Relaxed point defects in Sc2TeO6 (P42/mnm)

Each is one defect in a periodic cell, named by the atoms that it adds and removes. Nearby atoms may have rearranged, and its site needn't be the most stable one. Unless it was free, the lattice is the bulk crystal's, which may come from another functional.

Sc in place of one O atom (O47Sc17Te8, charge -2, atomic moments summing to 0.9 μB), loosely relaxed in r2SCAN:
72
Lattice="-9.4774 0 0 0 -9.4774 0 -4.7387 -4.7387 9.4597" pbc="T T T"
Te -9.465 -9.356 0.046
O -3.365 -8.186 0.005
O -8.041 -7.916 0.032
O -8.024 -3.262 0.092
O -1.38 -1.352 0.126
O -5.654 -8.62 1.437
O -3.952 -5.659 1.363
O -5.585 -3.829 1.431
O -3.883 -0.941 1.435
Sc -2.498 -7.113 1.536
Sc -6.833 -6.929 1.47
O -0.912 -3.758 1.473
Sc -2.427 -2.428 1.534
Sc -7.006 -2.329 1.527
O -8.376 -0.781 1.458
O -10.26 -8.508 1.867
O -8.437 -5.909 2.108
O -1.555 -5.962 2.978
Sc -4.686 -9.472 3.145
Sc -4.715 -4.8 3.135
Sc -9.355 -10.111 3.19
O -3.448 -7.913 3.159
Sc -9.51 -7.166 3.233
Sc -9.568 -4.414 3.164
O -11.015 -11.086 3.268
O -6.119 -11.004 3.32
O -6.031 -6.334 3.282
O -3.34 -3.262 3.307
O -8.113 -2.995 3.263
O -9.872 -8.67 4.499
O -5.802 -3.843 4.638
O -3.689 -10.431 4.709
O -5.696 -8.602 4.732
Te -7.073 -7.281 4.727
O -8.781 -5.756 4.703
O -3.789 -5.648 4.778
O -10.582 -3.728 4.81
Te -7.019 -2.407 4.759
Te -2.454 -2.387 4.764
O -8.264 -10.47 4.865
Te -2.542 -7.055 4.861
O -10.93 -10.941 6.102
O -6.255 -6.236 6.098
O -7.999 -3.329 6.11
O -6.105 -11.097 6.215
O -3.347 -3.251 6.19
Sc -4.763 -9.517 6.337
Sc -9.416 -9.441 6.282
O -3.447 -7.933 6.33
Sc -9.524 -4.793 6.31
Sc -4.819 -4.72 6.328
O -7.904 -8.066 6.381
O -11.057 -6.09 6.405
Sc -11.852 -11.833 7.845
O -13.225 -10.404 7.756
O -5.739 -13.343 7.907
Sc -7.165 -11.891 7.894
Sc -7.001 -7.061 7.926
O -10.33 -13.267 8.042
O -8.627 -10.406 7.996
O -5.614 -8.609 8.037
O -10.36 -8.521 7.952
Sc -11.935 -7.08 7.95
O -13.36 -5.56 8.012
O -8.55 -5.635 8.005
O -6.236 -10.988 9.415
O -10.894 -10.706 9.35
Te -14.163 -9.578 9.445
Te -9.477 -9.413 9.381
O -8.095 -8.115 9.41
O -10.809 -6.1 9.428
Te -9.473 -4.763 9.44

Sc in place of one Te atom (O48Sc17Te7, charge -3), loosely relaxed in r2SCAN:
72
Lattice="-9.4774 0 0 0 -9.4774 0 -4.7387 -4.7387 9.4597" pbc="T T T"
Te -4.739 -9.476 0.001
Sc 0.001 -9.474 -0.001
O -7.994 -7.992 0.001
O -1.351 -6.101 0.001
Te -9.476 -4.738 0
Te -4.738 -4.737 0.001
O -3.382 -3.382 0.003
O -6.101 -1.35 0.001
O -5.607 -8.577 1.461
Sc -7.129 -7.126 1.527
O -8.577 -5.605 1.461
O -3.845 -5.632 1.451
O -0.897 -3.867 1.46
O -5.631 -3.846 1.453
Sc -2.344 -2.342 1.529
O -3.868 -0.897 1.461
O -0.942 -8.535 1.612
Sc -2.322 -7.155 1.574
Sc -7.157 -2.32 1.575
O -8.537 -0.942 1.612
Sc -9.476 -9.475 3.09
Sc -4.74 -9.475 3.17
Sc -9.479 -4.735 3.17
Sc -4.737 -4.737 3.175
O -10.964 -10.964 3.29
O -6.193 -10.958 3.295
O -7.987 -7.987 3.287
O -3.285 -7.993 3.295
O -10.96 -6.191 3.294
O -6.208 -6.208 3.302
O -7.995 -3.283 3.296
O -3.267 -3.267 3.301
Te -7.108 -11.844 4.731
Te -2.369 -11.844 4.729
O -8.463 -10.49 4.748
O -3.739 -10.475 4.727
O -10.491 -8.462 4.746
O -5.738 -8.476 4.732
Te -7.109 -7.107 4.729
Te -2.369 -7.107 4.729
O -3.724 -5.751 4.713
O -8.478 -5.736 4.727
O -10.477 -3.738 4.732
O -5.753 -3.723 4.711
O -10.949 -10.946 6.159
O -6.22 -10.93 6.165
O -8.008 -8.004 6.157
O -3.255 -8.022 6.165
O -10.93 -6.221 6.164
O -6.229 -6.226 6.171
O -8.023 -3.255 6.165
O -3.251 -3.248 6.169
Sc -9.478 -9.474 6.284
Sc -4.736 -9.476 6.29
Sc -9.476 -4.738 6.29
Sc -4.739 -4.737 6.37
O -5.68 -13.272 7.849
O -13.271 -5.676 7.846
Sc -11.869 -11.87 7.932
Sc -7.059 -11.892 7.884
Sc -11.893 -7.058 7.886
Sc -7.086 -7.086 7.933
O -10.347 -13.316 7.999
O -8.584 -10.366 8.007
O -13.318 -10.345 7.999
O -10.369 -8.58 8.009
O -5.638 -8.607 7.999
O -8.609 -5.636 7.999
O -8.114 -12.863 9.458
O -10.832 -10.831 9.457
O -12.864 -8.112 9.458
O -6.221 -6.22 9.458

Sc in place of one Te atom (O48Sc17Te7, charge -2, atomic moments summing to 0.8 μB), loosely relaxed in r2SCAN:
72
Lattice="-9.4774 0 0 0 -9.4774 0 -4.7387 -4.7387 9.4597" pbc="T T T"
Te -4.739 -9.476 0.001
Sc 0.001 -9.475 0
O -8 -7.998 0.001
O -1.351 -6.105 0
Te -4.738 -4.737 0.001
Te 0.001 -4.738 0
O -8.126 -3.37 -0.001
O -3.382 -3.381 0.002
O -6.105 -1.35 0.002
O -3.847 -5.63 1.45
O -5.611 -8.576 1.456
Sc -7.114 -7.112 1.542
O -8.577 -5.611 1.455
O -0.898 -3.864 1.456
O -5.63 -3.847 1.452
Sc -2.36 -2.359 1.543
O -3.862 -0.897 1.455
O -0.94 -8.537 1.607
Sc -2.336 -7.14 1.576
Sc -7.143 -2.334 1.577
O -8.539 -0.939 1.605
Sc -9.476 -9.475 3.111
Sc -4.74 -9.475 3.171
Sc -9.478 -4.735 3.171
Sc -4.739 -4.736 3.174
O -10.962 -10.963 3.285
O -6.195 -10.957 3.293
O -7.989 -7.989 3.284
O -3.282 -7.995 3.292
O -10.958 -6.194 3.292
O -6.207 -6.206 3.305
O -7.995 -3.28 3.293
O -3.268 -3.267 3.304
Te -7.108 -11.845 4.731
Te -2.369 -11.844 4.729
O -8.462 -10.49 4.748
O -3.737 -10.475 4.728
O -10.492 -8.461 4.75
O -5.738 -8.474 4.732
Te -7.108 -7.106 4.729
Te -2.369 -7.106 4.728
O -3.724 -5.751 4.71
O -8.478 -5.738 4.728
O -10.479 -3.737 4.732
O -5.753 -3.722 4.711
O -10.947 -10.946 6.156
O -6.219 -10.931 6.168
O -8.008 -8.006 6.155
O -3.257 -8.018 6.167
O -10.934 -6.218 6.167
O -6.227 -6.224 6.175
O -8.021 -3.256 6.168
O -3.253 -3.249 6.174
Sc -9.477 -9.476 6.285
Sc -4.737 -9.477 6.289
Sc -9.475 -4.738 6.289
Sc -4.74 -4.737 6.349
O -5.677 -13.275 7.854
Sc -11.854 -11.854 7.917
Sc -7.073 -11.879 7.882
Sc -11.879 -7.072 7.885
Sc -7.101 -7.101 7.918
O -13.274 -5.675 7.852
O -10.352 -13.316 8.005
O -8.585 -10.366 8.008
O -13.317 -10.349 8.003
O -10.368 -8.582 8.01
O -5.638 -8.601 8.005
O -8.605 -5.636 8.004
O -8.11 -12.863 9.458
O -10.833 -10.832 9.458
O -6.215 -6.214 9.458

Te in place of one O atom (O47Sc16Te9, charge +2), loosely relaxed in r2SCAN:
72
Lattice="-9.4774 0 0 0 -9.4774 0 -4.7387 -4.7387 9.4597" pbc="T T T"
Te -4.608 -9.435 0.039
O -3.35 -7.98 0.008
O -8.147 -8.095 0.082
O -5.925 -1.393 0.09
O -1.316 -1.406 0.072
O -5.567 -8.555 1.434
O -1.018 -8.539 1.365
Sc -6.931 -6.959 1.432
O -3.844 -5.56 1.406
O -5.691 -3.945 1.405
O -0.906 -3.945 1.419
O -8.566 -0.956 1.422
Sc -2.313 -6.852 1.489
O -8.517 -5.612 1.459
Sc -2.391 -2.532 1.54
Sc -7.045 -2.424 1.539
O -3.605 -10.211 1.576
Sc -1.755 -9.36 3.1
Te -8.358 -9.122 3.063
Sc -4.813 -4.783 3.141
Sc -4.865 -9.362 3.188
O -6.233 -6.311 3.231
Sc -9.432 -4.681 3.192
O -6.07 -11.033 3.252
O -3.239 -7.909 3.283
O -10.899 -6.219 3.314
O -3.332 -3.293 3.276
O -7.975 -3.188 3.289
O -10.801 -1.78 3.256
O -3.451 -10.332 4.548
O -8.24 -10.303 4.645
O -3.738 -5.646 4.71
O -5.773 -3.843 4.728
Te -2.366 -2.487 4.722
Te -6.983 -2.399 4.716
O -5.692 -8.532 4.823
Te -7.199 -7.129 4.824
Te -11.865 -6.948 4.814
O -8.458 -5.604 4.764
O -10.552 -3.873 4.769
O -10.652 -8.434 4.85
O -10.891 -11.07 6.136
O -6.04 -11.024 6.135
O -8.051 -3.084 6.132
O -3.323 -7.824 6.236
O -6.219 -6.241 6.183
O -10.933 -6.126 6.244
O -3.371 -3.207 6.162
Sc -9.513 -9.466 6.291
Sc -4.613 -9.46 6.29
Sc -4.766 -4.774 6.315
Sc -9.414 -4.688 6.338
O -8.1 -7.971 6.402
Sc -11.845 -11.932 7.861
Sc -7.075 -11.808 7.869
Sc -7.051 -7.121 7.922
Sc -11.787 -7.022 7.943
O -5.663 -13.354 8.001
O -13.218 -10.365 8.013
O -8.544 -10.324 7.97
O -10.42 -8.595 7.976
O -5.569 -8.601 7.991
O -13.285 -5.568 8.039
O -8.443 -5.537 8.047
O -10.35 -13.356 8.066
O -10.773 -10.869 9.335
O -6.021 -10.838 9.38
Te -14.137 -9.473 9.433
Te -9.474 -9.455 9.386
O -8.168 -8.062 9.441
Te -4.769 -14.208 9.458
O -12.828 -8.071 9.457

Te in place of one O atom (O47Sc16Te9, charge +4), loosely relaxed in r2SCAN:
72
Lattice="-9.4774 0 0 0 -9.4774 0 -4.7387 -4.7387 9.4597" pbc="T T T"
Te -0.046 -4.743 0.023
O -3.376 -3.353 0.014
Te -9.436 -9.417 0.052
O -8.094 -8.033 0.116
O -1.385 -6.134 0.072
O -8.119 -3.415 0.082
O -1.338 -1.276 0.153
O -1.002 -3.78 1.348
O -5.6 -8.573 1.415
Sc -6.791 -6.95 1.414
O -3.911 -5.678 1.418
O -8.461 -0.852 1.43
O -3.865 -0.858 1.443
Sc -2.553 -7.19 1.463
O -5.644 -3.912 1.461
Sc -7.013 -2.388 1.548
Sc -2.516 -2.358 1.56
O -0.837 -8.557 1.651
O -8.669 -5.572 1.658
Sc -4.741 -9.468 3.146
Te -9.232 -7.034 3.099
Sc -9.389 -10.068 3.161
O -6.139 -6.409 3.244
O -10.962 -6.152 3.16
Sc -4.786 -4.817 3.173
Sc -9.784 -4.102 3.192
O -6.191 -10.925 3.296
O -3.26 -7.949 3.301
O -3.272 -3.36 3.315
O -8.193 -2.894 3.29
O -10.85 -1.84 3.298
O -10.25 -8.292 4.447
O -8.8 -5.619 4.364
O -3.682 -10.471 4.589
O -5.842 -3.795 4.635
Te -7.054 -11.806 4.763
Te -2.465 -7.1 4.782
O -3.747 -5.735 4.814
Te -2.483 -2.424 4.795
O -8.321 -10.311 4.853
O -5.516 -8.601 4.899
Te -6.928 -7.388 4.897
O -10.658 -3.793 4.979
O -11.044 -10.88 6.135
O -8.005 -3.266 6.131
O -6.092 -11.057 6.212
O -3.109 -8.156 6.186
O -10.91 -6.316 6.154
O -6.243 -6.202 6.19
O -3.469 -3.137 6.24
Sc -9.423 -4.821 6.289
Sc -4.841 -4.676 6.349
Sc -4.555 -9.681 6.368
Sc -9.491 -9.401 6.36
O -7.99 -8.017 6.461
Sc -11.837 -11.905 7.882
Sc -7.122 -11.816 7.884
Sc -11.898 -7.119 7.946
O -10.408 -13.395 7.964
O -8.567 -10.337 7.99
O -5.564 -8.616 7.982
O -10.385 -8.542 8.037
Sc -7.013 -7.086 7.987
O -8.56 -5.655 8.007
O -13.336 -5.584 8.033
O -5.634 -13.285 8.09
O -13.299 -10.434 8.148
O -10.794 -10.811 9.312
O -8.145 -12.874 9.378
Te -9.45 -9.436 9.427
Te -9.494 -4.773 9.409
O -10.833 -6.138 9.455

Te in place of one O atom (O47Sc16Te9, charge +6), loosely relaxed in r2SCAN:
72
Lattice="-9.4774 0 0 0 -9.4774 0 -4.7387 -4.7387 9.4597" pbc="T T T"
Te -9.389 -9.429 0.016
Te -0.08 -4.76 0.01
O -3.359 -3.353 0.034
O -8.074 -8.021 0.13
O -1.419 -6.131 0.099
O -8.118 -3.486 0.1
O -1.335 -1.245 0.138
O -5.604 -8.561 1.434
Sc -6.788 -6.953 1.391
O -3.957 -5.693 1.423
O -0.958 -3.798 1.407
O -8.449 -0.86 1.398
Sc -2.624 -7.19 1.457
O -5.641 -3.921 1.45
Sc -6.994 -2.404 1.543
O -3.879 -0.855 1.459
Sc -2.501 -2.336 1.576
O -10.295 -8.5 1.678
O -8.705 -5.734 1.712
Te -9.29 -7.299 2.974
Sc -9.271 -10.237 3.193
Sc -4.768 -9.485 3.163
O -10.858 -6.214 3.195
Sc -4.715 -4.738 3.164
Sc -9.683 -4.254 3.177
O -6.198 -10.965 3.306
O -3.301 -7.923 3.302
O -6.229 -6.383 3.316
O -3.291 -3.297 3.315
O -8.217 -2.897 3.295
O -10.914 -1.721 3.282
O -10.299 -8.373 4.415
O -8.551 -5.925 4.482
O -3.71 -10.435 4.649
O -5.841 -3.845 4.635
Te -7.038 -11.851 4.784
Te -2.453 -11.846 4.778
O -5.774 -8.507 4.807
Te -2.487 -7.12 4.794
O -3.736 -5.717 4.783
O -8.29 -10.365 4.912
Te -6.896 -7.025 4.947
O -10.619 -3.789 4.888
O -10.981 -10.874 6.122
O -10.906 -6.345 6.139
O -7.993 -3.325 6.135
O -6.069 -11.108 6.22
O -3.212 -8.122 6.188
O -8.003 -7.862 6.202
O -3.383 -3.129 6.219
Sc -9.49 -9.403 6.314
O -6.185 -6.072 6.33
Sc -9.489 -4.786 6.335
Sc -4.692 -9.598 6.358
Sc -4.739 -4.596 6.362
Sc -11.844 -11.856 7.865
Sc -7.128 -11.836 7.887
Sc -11.899 -7.151 7.942
O -10.429 -13.384 7.98
O -8.531 -10.291 7.965
O -5.633 -8.592 8.009
O -10.338 -8.516 8.002
Sc -7.052 -7.054 8.035
O -8.597 -5.665 8.015
O -13.289 -5.579 8.016
O -5.579 -13.242 8.108
O -13.365 -10.431 8.099
O -10.804 -10.789 9.293
O -8.156 -12.886 9.37
Te -9.443 -9.429 9.408
Te -9.517 -4.778 9.426
O -10.846 -6.146 9.457

Te in place of one O atom (O47Sc16Te9, charge -2), loosely relaxed in r2SCAN:
72
Lattice="-9.4774 0 0 0 -9.4774 0 -4.7387 -4.7387 9.4597" pbc="T T T"
Te -9.446 -9.44 0.041
O -1.569 -6.166 0.018
O -7.978 -3.297 0.032
O -6.076 -1.358 0.019
O -1.332 -1.336 0.042
O -8.14 -7.991 0.122
O -3.326 -3.47 0.064
O -4.181 -5.901 1.264
O -5.651 -8.586 1.435
O -0.873 -3.647 1.432
O -8.439 -0.899 1.376
O -3.874 -0.906 1.443
O -0.925 -8.713 1.522
Sc -6.747 -6.834 1.52
O -5.551 -3.883 1.47
Sc -6.986 -2.432 1.531
Sc -2.484 -7.07 1.57
Sc -2.405 -2.34 1.554
O -8.373 -5.63 2.059
Te -9.309 -7.292 3.003
O -2.278 -5.512 2.996
Sc -4.698 -9.444 3.143
Sc -4.388 -4.91 3.118
Sc -9.817 -4.465 3.149
Sc -9.161 -10.28 3.243
O -3.368 -7.955 3.224
O -10.948 -11.045 3.29
O -6.231 -10.936 3.315
O -5.939 -6.338 3.294
O -3.346 -3.127 3.307
O -8.203 -2.978 3.303
O -9.848 -8.737 4.391
O -5.741 -3.868 4.549
O -9.019 -5.856 4.576
O -3.701 -10.406 4.682
Te -2.437 -11.796 4.777
O -5.664 -8.589 4.781
Te -6.937 -7.191 4.848
Te -2.446 -6.939 4.787
Te -6.986 -2.476 4.77
O -10.55 -3.643 4.873
O -8.263 -10.567 5.02
O -3.909 -5.755 4.975
O -7.854 -3.478 6.149
O -6.025 -11.175 6.213
O -10.989 -10.882 6.162
O -3.346 -3.235 6.161
Sc -4.663 -9.511 6.328
Sc -9.448 -9.409 6.274
O -3.22 -8.031 6.25
O -6.224 -6.178 6.295
Sc -9.505 -4.802 6.302
Sc -4.878 -4.604 6.337
O -7.923 -8.092 6.441
O -11.067 -5.997 6.44
O -13.301 -10.496 7.777
Sc -11.919 -11.901 7.877
Sc -7.143 -11.845 7.934
Sc -11.899 -7.056 7.91
O -10.344 -13.271 8.034
O -8.667 -10.423 7.969
O -5.565 -8.568 7.979
O -10.308 -8.464 7.968
Sc -7.073 -7.142 7.97
O -8.581 -5.662 8.027
O -13.321 -5.512 8.021
O -5.635 -13.273 8.098
O -11.023 -10.655 9.269
Te -14.149 -9.509 9.426
Te -9.515 -9.448 9.375
Te -9.48 -4.746 9.444
O -8.104 -12.919 9.45

Te in place of one O atom (O47Sc16Te9, charge -4), loosely relaxed in r2SCAN:
72
Lattice="-9.4774 0 0 0 -9.4774 0 -4.7387 -4.7387 9.4597" pbc="T T T"
O -1.97 -6.055 0.045
Te -4.852 -0.025 0
O -3.228 -3.105 0.144
O -6.171 -1.397 0.068
Te -8.762 -7.308 0.831
O -1.412 -9.217 1.489
O -5.684 -8.582 1.463
Sc -2.516 -7.285 1.528
O -5.685 -3.972 1.548
O -8.676 -1.116 1.507
O -3.923 -0.853 1.456
O -0.829 -3.68 1.585
Sc -7.153 -2.539 1.562
Sc -2.18 -2.036 1.57
Sc -6.282 -6.618 1.736
O -4.195 -6.111 1.861
O -8.148 -5.558 1.871
Sc -9.405 -9.414 3.063
O -6.243 -10.961 3.237
Sc -4.809 -9.49 3.181
O -10.98 -6.242 3.181
Sc -9.481 -4.731 3.162
Sc -4.627 -4.626 3.184
O -3.19 -3.182 3.204
O -7.851 -7.948 3.343
O -8.009 -3.272 3.339
O -10.882 -10.908 3.421
O -3.283 -8.095 3.364
O -6.107 -6.013 3.638
O -10.435 -8.411 4.615
Te -7.116 -11.813 4.724
O -3.771 -10.514 4.672
O -8.452 -10.437 4.658
O -5.722 -8.427 4.731
Te -2.352 -7.097 4.68
O -10.522 -3.755 4.746
O -5.703 -3.639 4.742
Te -2.381 -2.367 4.725
Te -7.122 -7.063 4.802
O -8.53 -5.734 4.806
O -3.655 -5.703 4.755
O -10.966 -10.95 6.149
O -6.216 -10.938 6.149
O -3.18 -8.017 6.14
O -10.905 -6.225 6.12
O -8.039 -3.273 6.114
O -3.274 -3.267 6.15
Sc -9.528 -9.452 6.204
Sc -4.725 -9.448 6.231
O -8.042 -8.002 6.172
O -6.267 -6.203 6.266
Sc -9.521 -4.695 6.286
Sc -4.787 -4.739 6.269
O -8.591 -10.447 7.598
O -13.254 -10.293 7.709
O -5.742 -8.575 7.836
Sc -11.763 -7.112 7.844
O -13.26 -5.657 7.849
O -5.772 -13.408 7.873
Sc -7.162 -11.835 7.862
Sc -11.877 -11.714 7.854
O -10.215 -8.462 7.936
Sc -7.279 -7.163 7.89
O -10.585 -13.409 8.037
O -8.709 -5.637 7.995
O -5.998 -6.327 9.218
O -8.279 -12.877 9.346
O -10.823 -10.798 9.256
O -12.834 -8.029 9.322
Te -9.255 -9.501 9.362
Te -4.843 -9.338 9.363
Te -4.804 -4.927 9.378

Te in place of one O atom (O47Sc16Te9, charge +3, atomic moments summing to 0.9 μB), loosely relaxed in r2SCAN:
72
Lattice="-9.4774 0 0 0 -9.4774 0 -4.7387 -4.7387 9.4597" pbc="T T T"
O -1.367 -6.135 0.042
Te -0.028 -4.745 0.025
O -3.385 -3.342 0.012
O -6.08 -1.401 0.019
Te -9.436 -9.415 0.06
O -8.098 -8.025 0.102
O -8.131 -3.386 0.083
O -1.332 -1.283 0.155
O -0.998 -3.772 1.34
O -5.627 -8.577 1.415
Sc -6.814 -6.932 1.422
O -3.897 -5.656 1.404
O -5.651 -3.917 1.447
O -3.857 -0.852 1.449
O -8.442 -0.848 1.423
Sc -2.545 -7.18 1.479
O -0.833 -8.579 1.648
O -8.605 -5.534 1.6
Sc -7.017 -2.397 1.555
Sc -2.509 -2.358 1.559
O -10.866 -6.126 2.957
Sc -4.741 -9.453 3.143
Te -9.233 -7.088 3.077
Sc -9.355 -10.101 3.178
O -3.36 -7.896 3.244
O -6.134 -6.392 3.24
Sc -4.783 -4.82 3.16
Sc -9.789 -4.151 3.179
O -6.195 -10.936 3.305
O -3.285 -3.345 3.311
O -8.185 -2.934 3.294
O -10.839 -1.858 3.297
O -10.019 -8.413 4.357
O -8.835 -5.669 4.379
O -3.66 -10.449 4.591
O -5.839 -3.806 4.623
Te -7.055 -11.834 4.769
Te -2.477 -2.422 4.792
O -8.305 -10.368 4.887
O -5.536 -8.608 4.901
Te -6.937 -7.377 4.889
Te -2.555 -7.052 4.852
O -3.826 -5.669 4.858
O -10.676 -3.821 4.969
O -11.025 -10.885 6.127
O -7.986 -3.308 6.142
O -3.474 -12.596 6.239
O -6.077 -11.095 6.216
O -6.256 -6.195 6.196
Sc -9.483 -9.377 6.33
O -3.222 -8.104 6.271
O -10.924 -6.288 6.306
Sc -9.438 -4.849 6.299
Sc -4.574 -9.684 6.375
Sc -4.885 -4.636 6.361
O -7.973 -8.023 6.47
Sc -11.831 -11.899 7.88
Sc -7.133 -11.814 7.895
O -10.406 -13.389 7.972
O -8.564 -10.33 7.975
O -10.392 -8.551 8.025
O -5.576 -8.625 7.99
Sc -11.906 -7.102 7.972
Sc -7.005 -7.085 7.992
O -13.347 -5.562 8.032
O -8.547 -5.647 8.023
O -5.655 -13.282 8.115
O -13.277 -10.419 8.137
O -10.781 -10.822 9.311
O -8.156 -12.863 9.384
Te -9.45 -9.436 9.412
Te -9.494 -4.765 9.419

Te in place of one O atom (O47Sc16Te9, charge +1, atomic moments summing to 0.7 μB), loosely relaxed in r2SCAN:
72
Lattice="-9.4774 0 0 0 -9.4774 0 -4.7387 -4.7387 9.4597" pbc="T T T"
Te -4.619 -9.434 0.035
O -3.365 -7.975 0.006
O -8.104 -3.309 0.014
O -5.941 -1.388 0.081
O -1.318 -1.414 0.073
O -1.059 -8.547 1.322
O -8.531 -0.89 1.342
O -5.569 -8.55 1.424
Sc -6.984 -6.97 1.444
O -3.852 -5.553 1.407
O -5.702 -3.924 1.406
O -0.92 -3.938 1.418
Sc -2.325 -6.856 1.489
O -8.523 -5.585 1.457
Sc -2.405 -2.522 1.538
O -3.633 -10.228 1.563
Sc -7.061 -2.391 1.566
Te -8.279 -8.989 2.987
Sc -1.661 -9.345 3.096
Sc -4.828 -4.776 3.139
Sc -4.876 -9.375 3.186
O -6.228 -6.313 3.23
Sc -9.437 -4.674 3.193
O -10.805 -1.783 3.246
O -6.049 -11.065 3.291
O -3.211 -7.941 3.272
O -10.941 -6.179 3.309
O -3.316 -3.312 3.284
O -8.003 -3.163 3.304
O -3.451 -10.342 4.544
O -3.768 -5.677 4.713
O -8.474 -5.641 4.734
O -5.794 -3.849 4.705
Te -11.834 -2.484 4.723
O -5.65 -8.526 4.847
O -10.61 -8.402 4.832
Te -7.191 -7.151 4.815
Te -11.871 -6.958 4.808
O -10.525 -3.853 4.791
Te -7.014 -2.388 4.759
O -8.222 -10.389 4.898
O -10.91 -11.041 6.135
O -5.976 -11.089 6.175
O -3.292 -7.866 6.233
O -6.23 -6.235 6.174
O -10.952 -6.122 6.241
O -7.979 -3.213 6.189
O -3.361 -3.214 6.159
Sc -9.486 -9.466 6.273
Sc -4.597 -9.5 6.284
Sc -9.396 -4.728 6.34
Sc -4.794 -4.746 6.292
O -8.117 -7.927 6.411
Sc -11.827 -11.917 7.859
Sc -7.082 -11.807 7.872
Sc -7.042 -7.117 7.921
Sc -11.804 -7.023 7.945
O -5.694 -13.371 7.987
O -13.2 -10.339 8.024
O -8.547 -10.32 7.979
O -10.428 -8.591 7.982
O -5.569 -8.601 7.983
O -13.315 -5.582 7.993
O -10.348 -13.36 8.051
O -8.45 -5.553 8.061
O -10.776 -10.872 9.342
O -6.018 -10.836 9.384
Te -14.143 -9.46 9.433
Te -9.49 -9.451 9.389
O -8.17 -8.067 9.439
Te -4.772 -4.723 9.428
O -12.905 -12.804 9.452

Te in place of one O atom (O47Sc16Te9, charge +5, atomic moments summing to 0.8 μB), loosely relaxed in r2SCAN:
72
Lattice="-9.4774 0 0 0 -9.4774 0 -4.7387 -4.7387 9.4597" pbc="T T T"
Te -9.412 -9.413 0.042
Te -0.062 -4.758 0.022
O -3.365 -3.351 0.016
O -8.074 -8.026 0.122
O -1.406 -6.133 0.089
O -8.118 -3.453 0.091
O -1.334 -1.254 0.149
O -5.599 -8.568 1.427
Sc -6.786 -6.951 1.398
O -3.935 -5.685 1.421
O -0.972 -3.791 1.386
O -8.445 -0.855 1.406
O -3.867 -0.862 1.444
Sc -2.588 -7.192 1.465
O -5.647 -3.921 1.453
Sc -7.005 -2.395 1.543
Sc -2.5 -2.351 1.567
O -10.286 -8.525 1.68
O -8.681 -5.658 1.681
Te -9.283 -7.159 3.055
Sc -9.32 -10.166 3.174
Sc -4.738 -9.498 3.153
O -10.941 -6.184 3.169
Sc -4.748 -4.767 3.168
Sc -9.716 -4.203 3.191
O -6.193 -10.949 3.297
O -3.285 -7.947 3.304
O -6.178 -6.391 3.288
O -3.278 -3.334 3.311
O -8.228 -2.86 3.296
O -10.91 -1.743 3.293
O -10.277 -8.33 4.437
O -8.731 -5.757 4.399
O -3.709 -10.473 4.633
O -5.846 -3.811 4.633
Te -7.048 -11.816 4.778
Te -2.487 -7.106 4.787
O -3.754 -5.724 4.795
Te -2.465 -2.401 4.785
O -8.295 -10.314 4.886
O -5.601 -8.577 4.864
Te -6.887 -7.235 4.905
O -10.626 -3.781 4.926
O -11.015 -10.877 6.129
O -10.924 -6.322 6.147
O -8.002 -3.291 6.13
O -6.082 -11.081 6.223
O -3.156 -8.144 6.189
O -6.203 -6.154 6.242
O -3.416 -3.151 6.229
Sc -9.506 -9.404 6.337
O -8.025 -7.906 6.33
Sc -9.448 -4.82 6.301
Sc -4.61 -9.652 6.372
Sc -4.8 -4.632 6.358
Sc -11.836 -11.891 7.872
Sc -7.129 -11.822 7.889
Sc -11.904 -7.13 7.945
O -10.418 -13.399 7.966
O -8.544 -10.302 7.969
O -5.599 -8.606 8
O -10.365 -8.528 8.02
Sc -7.024 -7.06 8.007
O -8.57 -5.656 8.009
O -13.32 -5.578 8.029
O -5.608 -13.26 8.103
O -13.328 -10.44 8.133
O -10.789 -10.808 9.298
O -8.152 -12.876 9.374
Te -9.445 -9.432 9.414
Te -9.503 -4.775 9.415
O -10.835 -6.145 9.454

Te in place of one Sc atom (O48Sc15Te9, charge +3), loosely relaxed in r2SCAN:
72
Lattice="-9.4774 0 0 0 -9.4774 0 -4.7387 -4.7387 9.4597" pbc="T T T"
O -3.35 -8.117 0.003
O -1.36 -6.126 0.006
Te -4.738 -4.737 0.005
O -8.121 -3.346 0.003
O -6.131 -1.355 0.006
O -8.139 -8.138 0.056
O -1.339 -1.336 0.053
O -5.624 -8.572 1.441
O -8.573 -5.623 1.439
O -0.901 -3.849 1.44
O -3.852 -0.901 1.439
Sc -7.068 -7.066 1.529
Sc -2.421 -7.058 1.546
O -3.86 -5.618 1.465
O -5.618 -3.859 1.465
Sc -7.059 -2.419 1.545
Sc -2.408 -2.405 1.53
O -0.863 -8.612 1.636
O -8.614 -0.863 1.636
Sc -4.74 -9.475 3.142
Sc -9.479 -4.736 3.142
O -10.855 -10.851 3.22
Te -9.477 -9.475 3.172
O -8.099 -8.098 3.22
Sc -4.739 -4.736 3.179
O -6.217 -10.958 3.273
O -3.263 -7.992 3.272
O -6.266 -6.262 3.276
O -10.962 -6.212 3.272
O -7.994 -3.26 3.273
O -3.211 -3.209 3.276
O -8.554 -10.4 4.59
O -10.402 -8.549 4.589
O -3.7 -10.473 4.708
O -5.778 -8.476 4.709
Te -2.41 -7.066 4.694
O -8.48 -5.777 4.707
O -3.756 -5.721 4.737
O -5.723 -3.752 4.738
O -10.475 -3.695 4.709
Te -7.068 -2.407 4.696
Te -11.849 -11.845 4.766
Te -7.105 -7.102 4.766
O -6.279 -10.909 6.127
O -3.197 -8.04 6.127
O -10.913 -6.277 6.126
O -8.043 -3.197 6.128
O -10.94 -10.936 6.176
O -8.015 -8.013 6.174
O -6.217 -6.212 6.194
O -3.262 -3.26 6.192
Sc -4.739 -9.475 6.285
Sc -9.478 -4.736 6.285
Sc -4.739 -4.736 6.312
Sc -9.48 -9.471 6.371
Sc -11.853 -11.851 7.898
Sc -7.12 -11.83 7.892
Sc -11.834 -7.117 7.892
Sc -7.103 -7.101 7.899
O -10.376 -13.327 8.002
O -5.638 -13.312 8.042
O -13.331 -10.372 8
O -8.587 -10.364 8.018
O -10.369 -8.581 8.021
O -5.627 -8.578 8.002
O -13.317 -5.635 8.04
O -8.584 -5.624 8.001
O -10.84 -10.837 9.443
O -8.115 -8.114 9.446
Te -4.74 -4.737 9.445
Te -4.739 -9.476 9.453
Te -9.479 -4.737 9.454
